Relaxed structures: PdPtSb2

One point defect at a time was put into PdPtSb2: Pd-on-Sb antisite; H interstitial. The perfect cell has 36 atoms. Its lattice was held, and the atoms relaxed.

A neutral Pd-on-Sb antisite in PdPtSb2 (P-3m1), 36-atom cell, relaxed in r2SCAN:
{"group": "R3m", "cell": {"a": 12.394, "c": 16.893}, "sites": [["Pd", "3a", 0, 0, 0.2012], ["Pd", "9b", 0.2194, 0.4389, 0.4438], ["Pd", "9b", 0.2213, 0.1107, 0.4437], ["Pd", "9b", 0.2216, 0.1108, 0.1123], ["Pt", "9b", 0.2195, 0.4391, 0.9454], ["Pt", "9b", 0.2209, 0.1104, 0.6103], ["Pt", "9b", 0.2221, 0.111, 0.9449], ["Sb", "3a", 0, 0, 0.5303], ["Sb", "3a", 0, 0, 0.8629], ["Sb", "9b", 0.1095, 0.219, 0.0284], ["Sb", "9b", 0.1096, 0.2192, 0.3531], ["Sb", "9b", 0.1106, 0.5553, 0.3597], ["Sb", "18c", 0.0011, 0.3344, 0.8635]]}

A neutral Pd-on-Sb antisite in PdPtSb2 (P-3m1), 36-atom cell, relaxed in PBEsol:
{"group": "R3m", "cell": {"a": 12.38, "c": 16.602}, "sites": [["Pd", "3a", 0, 0, 0.8673], ["Pd", "9b", 0.2197, 0.4393, 0.1105], ["Pd", "9b", 0.2207, 0.1104, 0.7787], ["Pd", "9b", 0.2217, 0.1108, 0.1107], ["Pt", "9b", 0.22, 0.44, 0.6118], ["Pt", "9b", 0.2211, 0.1105, 0.2773], ["Pt", "9b", 0.2221, 0.111, 0.6113], ["Sb", "3a", 0, 0, 0.1962], ["Sb", "3a", 0, 0, 0.5282], ["Sb", "9b", 0.1095, 0.2189, 0.0208], ["Sb", "9b", 0.1096, 0.2192, 0.6957], ["Sb", "9b", 0.1101, 0.5551, 0.0275], ["Sb", "18c", 0.0001, 0.3322, 0.8626]]}

A neutral H interstitial in PdPtSb2 (P-3m1), 36-atom cell, relaxed in r2SCAN:
37
Lattice="-6.1972 3.578 5.6312 6.1972 3.578 5.6312 0 7.156 -5.6312" pbc="T T T"
Pt 0.041 7.156 -2.816
Sb -0.006 4.784 -1.556
Sb -2.032 8.348 -1.455
Sb 2.119 8.336 -1.456
H 0.568 3.577 -0.001
Pd 0.044 7.104 -0.016
Pd -4.089 7.16 -0.007
Pd -2.009 10.721 -0.001
Pd 2.109 10.73 0.007
Sb 0.048 9.524 1.44
Sb -2.041 5.962 1.455
Sb 2.116 5.95 1.464
Sb 4.165 9.542 1.455
Sb -4.078 9.554 1.457
Sb -0.005 2.373 1.556
Pt -2.046 3.601 2.821
Pt 2.099 3.557 2.825
Pt 0.036 7.142 2.796
Pt 4.151 7.133 2.811
Pt -4.098 7.177 2.807
Pt -2.003 10.734 2.816
Pt 2.098 10.734 2.816
Sb -1.988 8.361 4.136
Sb 2.086 8.353 4.144
Sb -4.082 4.784 4.167
Sb 0.044 4.775 4.174
Sb 4.156 4.772 4.175
Sb 0.048 11.944 4.191
Pd -6.153 3.63 5.648
Pd -3.914 7.156 5.631
Pd 0.064 7.156 5.631
Pd 4.056 7.156 5.631
Pd -2.009 10.747 5.633
Sb -1.988 5.951 7.127
Sb 2.086 5.959 7.119
Sb 0.044 9.537 7.089
Pt 0.036 7.17 8.466
